Relaxed surfaces of TaPt2 (Cmcm)

Miller indices refer to the conventional cell with roughly a = 8.4 Å, b = 4.8 Å, c = 4.7 Å. A slab's termination, or an adsorbate's site, needn't be the most stable one. Unless it was free, the lattice is the bulk crystal's, which may come from another functional.

A (001) slab with H added as an adsorbate (1 H, 24 Pt and 12 Ta atoms), relaxed in RPBE with the first 18 atoms held:
37
Lattice="7.297 4.2686 0 -7.297 4.2686 0 0 0 22.13" pbc="T T F"
Pt 1.176 1.376 6.237
Pt -1.256 2.893 6.237
Pt 3.609 2.893 6.237
Pt -1.256 5.644 6.237
Pt 3.609 5.644 6.237
Pt 1.176 7.162 6.237
Ta -3.689 4.269 6.287
Ta 1.176 4.269 6.287
Ta 6.041 4.269 6.287
Pt -1.332 1.364 8.621
Pt -3.765 2.905 8.621
Pt 1.1 2.905 8.621
Ta -6.172 4.269 8.56
Ta -1.307 4.269 8.56
Ta 3.558 4.269 8.56
Pt -3.765 5.633 8.621
Pt 1.1 5.633 8.621
Pt -1.332 7.173 8.621
Pt 1.336 1.364 11.026
Pt -1.067 2.902 11.029
Pt 3.783 2.899 10.992
Pt -1.068 5.634 10.995
Pt 3.822 5.625 10.982
Pt 1.384 7.166 10.974
Ta -3.531 4.275 11.063
Ta 1.332 4.266 11.065
Ta 6.202 4.267 11.08
Ta -6.021 4.242 13.333
Ta -1.181 4.285 13.34
Ta 3.679 4.275 13.334
Pt -3.621 2.894 13.371
Pt -3.589 5.649 13.376
Pt 1.25 5.654 13.367
Pt -1.164 7.167 13.378
Pt -1.243 1.393 13.491
Pt 1.282 2.907 13.452
H 0.401 1.546 14.393

A (001) slab with H added as an adsorbate (1 H, 24 Pt and 12 Ta atoms), relaxed in RPBE with the first 18 atoms held:
37
Lattice="7.297 4.2686 0 -7.297 4.2686 0 0 0 22.13" pbc="T T F"
Pt 1.176 1.376 6.237
Pt -1.256 2.893 6.237
Pt 3.609 2.893 6.237
Pt -1.256 5.644 6.237
Pt 3.609 5.644 6.237
Pt 1.176 7.162 6.237
Ta -3.689 4.269 6.287
Ta 1.176 4.269 6.287
Ta 6.041 4.269 6.287
Pt -1.332 1.364 8.621
Pt -3.765 2.905 8.621
Pt 1.1 2.905 8.621
Ta -6.172 4.269 8.56
Ta -1.307 4.269 8.56
Ta 3.558 4.269 8.56
Pt -3.765 5.633 8.621
Pt 1.1 5.633 8.621
Pt -1.332 7.173 8.621
Pt 1.299 1.36 10.994
Pt -1.141 2.906 10.999
Pt 3.721 2.896 11.046
Pt -1.141 5.631 10.999
Pt 3.721 5.641 11.046
Pt 1.299 7.177 10.994
Ta -3.587 4.269 11.075
Ta 1.283 4.269 11.06
Ta 6.131 4.269 11.061
Ta -6.087 4.269 13.327
Ta -1.132 4.269 13.329
Pt -1.173 1.38 13.383
Pt 1.25 2.888 13.379
Ta 3.688 4.269 13.372
Pt 1.25 5.649 13.379
Pt -1.173 7.158 13.383
Pt -3.615 2.864 13.454
Pt -3.615 5.673 13.454
H -3.396 4.269 14.552

A (001) slab with H added as an adsorbate (1 H, 24 Pt and 12 Ta atoms), relaxed in RPBE with the first 18 atoms held:
37
Lattice="7.297 4.2686 0 -7.297 4.2686 0 0 0 22.13" pbc="T T F"
Pt 1.176 1.376 6.237
Pt -1.256 2.893 6.237
Pt 3.609 2.893 6.237
Pt -1.256 5.644 6.237
Pt 3.609 5.644 6.237
Pt 1.176 7.162 6.237
Ta -3.689 4.269 6.287
Ta 1.176 4.269 6.287
Ta 6.041 4.269 6.287
Pt -1.332 1.364 8.621
Pt -3.765 2.905 8.621
Pt 1.1 2.905 8.621
Ta -6.172 4.269 8.56
Ta -1.307 4.269 8.56
Ta 3.558 4.269 8.56
Pt -3.765 5.633 8.621
Pt 1.1 5.633 8.621
Pt -1.332 7.173 8.621
Pt 1.331 1.35 10.998
Pt -1.111 2.895 10.993
Ta -3.569 4.261 11.047
Pt -1.136 5.62 11.006
Pt 3.745 5.595 10.994
Pt 1.314 7.163 10.996
Pt 3.745 2.842 11.13
Ta 1.304 4.263 11.069
Ta 6.153 4.258 11.066
Pt -3.592 2.953 13.35
Ta -6.019 4.297 13.327
Ta -1.172 4.291 13.327
Pt -1.199 1.38 13.379
Pt 1.211 2.901 13.38
Ta 3.701 4.262 13.382
Pt 1.309 5.65 13.384
Pt -1.105 7.17 13.379
Pt -3.601 5.778 13.661
H -3.601 5.44 15.212

A (001) slab with OH added as an adsorbate (1 H, 1 O, 24 Pt and 12 Ta atoms), relaxed in RPBE with the first 18 atoms held:
38
Lattice="7.297 4.2686 0 -7.297 4.2686 0 0 0 22.13" pbc="T T F"
Pt 1.176 1.376 6.237
Pt -1.256 2.893 6.237
Pt 3.609 2.893 6.237
Pt -1.256 5.644 6.237
Pt 3.609 5.644 6.237
Pt 1.176 7.162 6.237
Ta -3.689 4.269 6.287
Ta 1.176 4.269 6.287
Ta 6.041 4.269 6.287
Pt -1.332 1.364 8.621
Pt -3.765 2.905 8.621
Pt 1.1 2.905 8.621
Ta -6.172 4.269 8.56
Ta -1.307 4.269 8.56
Ta 3.558 4.269 8.56
Pt -3.765 5.633 8.621
Pt 1.1 5.633 8.621
Pt -1.332 7.173 8.621
Pt 1.309 1.36 11.004
Pt -1.127 2.906 10.997
Pt 3.747 2.909 11.004
Pt -1.127 5.631 10.996
Pt 3.748 5.629 11.004
Pt 1.308 7.176 11.004
Ta -3.517 4.269 11.075
Ta 1.237 4.268 11.069
Ta 6.157 4.268 11.065
Ta -6.059 4.268 13.321
Ta 3.679 4.268 13.318
Pt -1.189 1.369 13.384
Pt -3.639 2.897 13.365
Pt 1.256 2.899 13.37
Pt -3.639 5.639 13.366
Pt 1.256 5.638 13.37
Pt -1.19 7.167 13.385
Ta -1.176 4.268 13.694
O -1.253 4.266 15.581
H -1.986 4.262 16.214

A (001) slab with H added as an adsorbate (1 H, 24 Pt and 12 Ta atoms), relaxed in r2SCAN with the first 18 atoms held:
37
Lattice="7.2128 4.2163 0 -7.2128 4.2163 0 0 0 22.0542" pbc="T T F"
Pt 1.161 1.36 6.246
Pt -1.243 2.856 6.246
Pt 3.565 2.856 6.246
Pt -1.243 5.577 6.246
Pt 3.565 5.577 6.246
Pt 1.161 7.072 6.246
Ta -3.647 4.216 6.28
Ta 1.162 4.216 6.28
Ta 5.971 4.216 6.28
Ta -6.1 4.216 8.54
Ta -1.291 4.216 8.54
Ta 3.517 4.216 8.54
Pt -1.319 1.348 8.595
Pt -3.723 2.868 8.595
Pt 1.085 2.868 8.595
Pt -3.723 5.565 8.595
Pt 1.085 5.565 8.595
Pt -1.319 7.084 8.595
Pt 1.308 1.35 10.929
Pt -1.106 2.869 10.937
Pt -1.109 5.567 10.947
Pt 3.702 2.879 10.952
Ta -3.532 4.21 11.032
Ta 1.277 4.219 11.011
Ta 6.084 4.218 11.007
Pt 3.69 5.582 11.006
Pt 1.298 7.079 10.978
Pt -1.142 1.36 13.291
Pt 1.261 2.847 13.291
Ta -5.975 4.25 13.272
Ta -1.138 4.214 13.271
Ta 3.665 4.197 13.282
Pt -3.558 5.587 13.305
Pt -1.159 7.07 13.291
Pt -3.492 2.863 13.407
Pt 1.241 5.566 13.371
H 2.056 6.901 14.332

A (001) slab with H added as an adsorbate (1 H, 24 Pt and 12 Ta atoms), relaxed in r2SCAN with the first 18 atoms held:
37
Lattice="7.2128 4.2163 0 -7.2128 4.2163 0 0 0 22.0542" pbc="T T F"
Pt 1.161 1.36 6.246
Pt -1.243 2.856 6.246
Pt 3.565 2.856 6.246
Pt -1.243 5.577 6.246
Pt 3.565 5.577 6.246
Pt 1.161 7.072 6.246
Ta -3.647 4.216 6.28
Ta 1.162 4.216 6.28
Ta 5.971 4.216 6.28
Ta -6.1 4.216 8.54
Ta -1.291 4.216 8.54
Ta 3.517 4.216 8.54
Pt -1.319 1.348 8.595
Pt -3.723 2.868 8.595
Pt 1.085 2.868 8.595
Pt -3.723 5.565 8.595
Pt 1.085 5.565 8.595
Pt -1.319 7.084 8.595
Pt 1.219 1.346 10.95
Pt -1.192 2.869 10.954
Pt 3.616 2.859 11.001
Ta -3.605 4.216 11.021
Ta 1.21 4.216 11.006
Ta 6.002 4.216 11.006
Pt -1.192 5.563 10.954
Pt 3.616 5.574 11.001
Pt 1.219 7.087 10.95
Pt -1.223 1.364 13.301
Pt 1.172 2.852 13.299
Ta -6.078 4.216 13.263
Ta -1.185 4.216 13.264
Ta 3.582 4.216 13.307
Pt 1.172 5.581 13.299
Pt -1.223 7.069 13.301
Pt -3.635 2.827 13.37
Pt -3.635 5.605 13.37
H -3.471 4.216 14.471

A (001) slab with OH added as an adsorbate (1 H, 1 O, 24 Pt and 12 Ta atoms), relaxed in r2SCAN with the first 18 atoms held:
38
Lattice="7.2128 4.2163 0 -7.2128 4.2163 0 0 0 22.0542" pbc="T T F"
Pt 1.161 1.36 6.246
Pt -1.243 2.856 6.246
Pt 3.565 2.856 6.246
Pt -1.243 5.577 6.246
Pt 3.565 5.577 6.246
Pt 1.161 7.072 6.246
Ta -3.647 4.216 6.28
Ta 1.162 4.216 6.28
Ta 5.971 4.216 6.28
Ta -6.1 4.216 8.54
Ta -1.291 4.216 8.54
Ta 3.517 4.216 8.54
Pt -1.319 1.348 8.595
Pt -3.723 2.868 8.595
Pt 1.085 2.868 8.595
Pt -3.723 5.565 8.595
Pt 1.085 5.565 8.595
Pt -1.319 7.084 8.595
Pt -1.125 2.868 10.944
Pt -1.125 5.565 10.944
Pt 1.281 1.346 10.959
Pt 3.693 2.87 10.959
Ta -3.49 4.216 11.02
Ta 1.214 4.216 11.016
Ta 6.075 4.216 11.01
Pt 3.693 5.562 10.959
Pt 1.281 7.086 10.959
Pt -1.183 1.357 13.3
Pt -3.603 2.861 13.285
Pt 1.235 2.861 13.291
Ta -5.996 4.216 13.256
Ta 3.63 4.216 13.253
Pt -3.603 5.572 13.285
Pt 1.235 5.571 13.291
Pt -1.183 7.075 13.3
Ta -1.171 4.216 13.605
O -1.251 4.216 15.462
H -1.891 4.216 16.175

A (001) slab (24 Pt and 12 Ta atoms), relaxed in r2SCAN with the first 18 atoms held:
36
Lattice="7.2128 4.2163 0 -7.2128 4.2163 0 0 0 22.0542" pbc="T T F"
Pt 1.161 1.36 6.246
Pt -1.243 2.856 6.246
Pt 3.565 2.856 6.246
Pt -1.243 5.577 6.246
Pt 3.565 5.577 6.246
Pt 1.161 7.072 6.246
Ta -3.647 4.216 6.28
Ta 1.162 4.216 6.28
Ta 5.971 4.216 6.28
Ta -6.1 4.216 8.54
Ta -1.291 4.216 8.54
Ta 3.517 4.216 8.54
Pt -1.319 1.348 8.595
Pt -3.723 2.868 8.595
Pt 1.085 2.868 8.595
Pt -3.723 5.565 8.595
Pt 1.085 5.565 8.595
Pt -1.319 7.084 8.595
Pt 1.309 1.349 10.958
Pt -1.096 2.866 10.959
Pt 3.713 2.867 10.959
Ta -3.524 4.216 11.016
Ta 1.284 4.216 11.016
Ta 6.093 4.216 11.016
Pt -1.096 5.566 10.959
Pt 3.713 5.566 10.959
Pt 1.309 7.083 10.958
Pt -1.174 1.362 13.313
Pt -3.579 2.855 13.312
Pt 1.23 2.855 13.312
Ta -5.981 4.216 13.271
Ta -1.172 4.216 13.271
Ta 3.636 4.216 13.271
Pt -3.579 5.577 13.312
Pt 1.23 5.577 13.312
Pt -1.174 7.071 13.313

A (001) slab (24 Pt and 12 Ta atoms), relaxed in HSE06+D4 with the first 18 atoms held:
36
Lattice="7.2128 4.2163 0 -7.2128 4.2163 0 0 0 22.0542" pbc="T T F"
Pt 1.161 1.36 6.246
Pt -1.243 2.856 6.246
Pt 3.565 2.856 6.246
Pt -1.243 5.577 6.246
Pt 3.565 5.577 6.246
Pt 1.161 7.072 6.246
Ta -3.647 4.216 6.28
Ta 1.162 4.216 6.28
Ta 5.971 4.216 6.28
Ta -6.1 4.216 8.54
Ta -1.291 4.216 8.54
Ta 3.517 4.216 8.54
Pt -1.319 1.348 8.595
Pt -3.723 2.868 8.595
Pt 1.085 2.868 8.595
Pt -3.723 5.565 8.595
Pt 1.085 5.565 8.595
Pt -1.319 7.084 8.595
Pt 1.315 1.343 10.922
Pt -1.089 2.873 10.922
Pt 3.719 2.873 10.922
Pt -1.089 5.56 10.922
Pt 3.719 5.56 10.922
Pt 1.315 7.089 10.922
Ta -3.518 4.216 10.974
Ta 1.29 4.216 10.974
Ta 6.099 4.216 10.974
Pt -1.147 1.359 13.238
Pt -3.552 2.857 13.238
Pt 1.257 2.857 13.238
Ta -5.957 4.216 13.219
Ta -1.148 4.216 13.219
Ta 3.66 4.216 13.219
Pt -3.552 5.575 13.238
Pt 1.257 5.575 13.238
Pt -1.147 7.074 13.238

A (001) slab with H added as an adsorbate (1 H, 24 Pt and 12 Ta atoms), relaxed in HSE06+D4 with the first 18 atoms held:
37
Lattice="7.2128 4.2163 0 -7.2128 4.2163 0 0 0 22.0542" pbc="T T F"
Pt 1.161 1.36 6.246
Pt -1.243 2.856 6.246
Pt 3.565 2.856 6.246
Pt -1.243 5.577 6.246
Pt 3.565 5.577 6.246
Pt 1.161 7.072 6.246
Ta -3.647 4.216 6.28
Ta 1.162 4.216 6.28
Ta 5.971 4.216 6.28
Ta -6.1 4.216 8.54
Ta -1.291 4.216 8.54
Ta 3.517 4.216 8.54
Pt -1.319 1.348 8.595
Pt -3.723 2.868 8.595
Pt 1.085 2.868 8.595
Pt -3.723 5.565 8.595
Pt 1.085 5.565 8.595
Pt -1.319 7.084 8.595
Pt 1.314 1.344 10.898
Pt -1.099 2.874 10.909
Pt 3.711 2.881 10.919
Pt -1.096 5.563 10.916
Pt 1.31 7.084 10.932
Ta -3.522 4.213 10.986
Ta 1.286 4.215 10.968
Ta 6.094 4.216 10.969
Pt 3.7 5.572 10.959
Pt -1.107 1.359 13.224
Pt 1.292 2.852 13.22
Ta -5.942 4.246 13.217
Ta -1.107 4.213 13.221
Ta 3.689 4.2 13.226
Pt -3.524 5.584 13.232
Pt -1.13 7.074 13.221
Pt -3.468 2.863 13.31
Pt 1.273 5.573 13.288
H 2.092 6.887 14.268

A (001) slab with H added as an adsorbate (1 H, 24 Pt and 12 Ta atoms), relaxed in HSE06+D4 with the first 18 atoms held:
37
Lattice="7.2128 4.2163 0 -7.2128 4.2163 0 0 0 22.0542" pbc="T T F"
Pt 1.161 1.36 6.246
Pt -1.243 2.856 6.246
Pt 3.565 2.856 6.246
Pt -1.243 5.577 6.246
Pt 3.565 5.577 6.246
Pt 1.161 7.072 6.246
Ta -3.647 4.216 6.28
Ta 1.162 4.216 6.28
Ta 5.971 4.216 6.28
Ta -6.1 4.216 8.54
Ta -1.291 4.216 8.54
Ta 3.517 4.216 8.54
Pt -1.319 1.348 8.595
Pt -3.723 2.868 8.595
Pt 1.085 2.868 8.595
Pt -3.723 5.565 8.595
Pt 1.085 5.565 8.595
Pt -1.319 7.084 8.595
Pt 1.191 1.341 10.919
Pt -1.221 2.875 10.921
Pt -1.221 5.558 10.921
Pt 1.191 7.092 10.919
Pt 3.588 2.865 10.957
Ta -3.632 4.216 10.977
Ta 1.182 4.216 10.967
Ta 5.978 4.216 10.967
Pt 3.588 5.567 10.957
Pt -1.237 1.36 13.232
Pt 1.155 2.855 13.23
Ta -6.098 4.216 13.217
Ta -1.198 4.216 13.218
Pt 1.155 5.577 13.23
Pt -1.237 7.072 13.232
Pt -3.649 2.828 13.287
Ta 3.566 4.216 13.25
Pt -3.649 5.605 13.287
H -3.514 4.216 14.376

A (001) slab with OH added as an adsorbate (1 H, 1 O, 24 Pt and 12 Ta atoms), relaxed in HSE06+D4 with the first 18 atoms held:
38
Lattice="7.2128 4.2163 0 -7.2128 4.2163 0 0 0 22.0542" pbc="T T F"
Pt 1.161 1.36 6.246
Pt -1.243 2.856 6.246
Pt 3.565 2.856 6.246
Pt -1.243 5.577 6.246
Pt 3.565 5.577 6.246
Pt 1.161 7.072 6.246
Ta -3.647 4.216 6.28
Ta 1.162 4.216 6.28
Ta 5.971 4.216 6.28
Ta -6.1 4.216 8.54
Ta -1.291 4.216 8.54
Ta 3.517 4.216 8.54
Pt -1.319 1.348 8.595
Pt -3.723 2.868 8.595
Pt 1.085 2.868 8.595
Pt -3.723 5.565 8.595
Pt 1.085 5.565 8.595
Pt -1.319 7.084 8.595
Pt 1.277 1.34 10.925
Pt -1.127 2.873 10.91
Pt 3.691 2.876 10.924
Pt -1.127 5.56 10.91
Pt 3.691 5.556 10.924
Pt 1.277 7.092 10.925
Ta -3.494 4.216 10.976
Ta 1.213 4.216 10.974
Ta 6.073 4.216 10.968
Pt -1.169 1.356 13.226
Pt -3.59 2.863 13.213
Pt 1.252 2.863 13.218
Ta -5.983 4.216 13.204
Ta 3.645 4.216 13.201
Pt -3.59 5.57 13.213
Pt 1.252 5.57 13.218
Pt -1.169 7.076 13.226
Ta -1.156 4.216 13.518
O -1.225 4.216 15.365
H -1.834 4.216 16.1
